Relaxed surfaces of Mg2ZnSeS2 (Cmc21)

Miller indices refer to the conventional cell with roughly a = 12.1 Å, b = 7.0 Å, c = 6.6 Å. A slab's termination, or an adsorbate's site, needn't be the most stable one. Unless it was free, the lattice is the bulk crystal's, which may come from another functional.

A (100) slab (16 Mg, 16 S, 8 Se and 8 Zn atoms), relaxed in r2SCAN:
48
Lattice="6.5313 0 0 0 13.9441 0 0 0 26.3111" pbc="T T F"
Se 2.386 9.249 7.017
Se 5.652 11.667 7.017
Zn 0.158 9.657 7.657
Zn 3.424 11.26 7.657
S 5.732 1.253 9.026
S 2.466 5.719 9.026
Mg 3.177 8.015 9.121
S 5.675 8.186 9.136
S 2.409 12.73 9.136
Mg 6.443 12.901 9.121
Mg 3.487 0.906 9.572
Mg 0.221 6.066 9.572
Mg 6.479 2.309 11.037
Mg 3.213 4.663 11.037
S 2.41 2.324 11.193
S 5.676 4.648 11.193
S 2.386 9.237 11.178
Mg 6.455 9.371 11.162
Mg 3.189 11.545 11.162
S 5.652 11.679 11.178
Se 5.574 1.138 13.156
Zn 3.119 1.257 13.156
Zn 6.385 5.715 13.156
Se 2.308 5.834 13.156
Se 5.549 8.046 13.156
Zn 3.074 8.161 13.156
Zn 6.34 12.755 13.156
Se 2.283 12.87 13.156
S 2.41 2.324 15.118
S 5.676 4.648 15.118
S 2.386 9.237 15.133
Mg 6.455 9.371 15.149
Mg 3.189 11.545 15.149
S 5.652 11.679 15.133
Mg 6.479 2.309 15.275
Mg 3.213 4.663 15.275
Mg 3.487 0.906 16.739
Mg 0.221 6.066 16.739
Mg 3.177 8.015 17.19
S 5.675 8.186 17.175
S 2.409 12.73 17.175
Mg 6.443 12.901 17.19
S 5.732 1.253 17.285
S 2.466 5.719 17.285
Zn 0.158 9.657 18.654
Zn 3.424 11.26 18.654
Se 2.386 9.249 19.294
Se 5.652 11.667 19.294
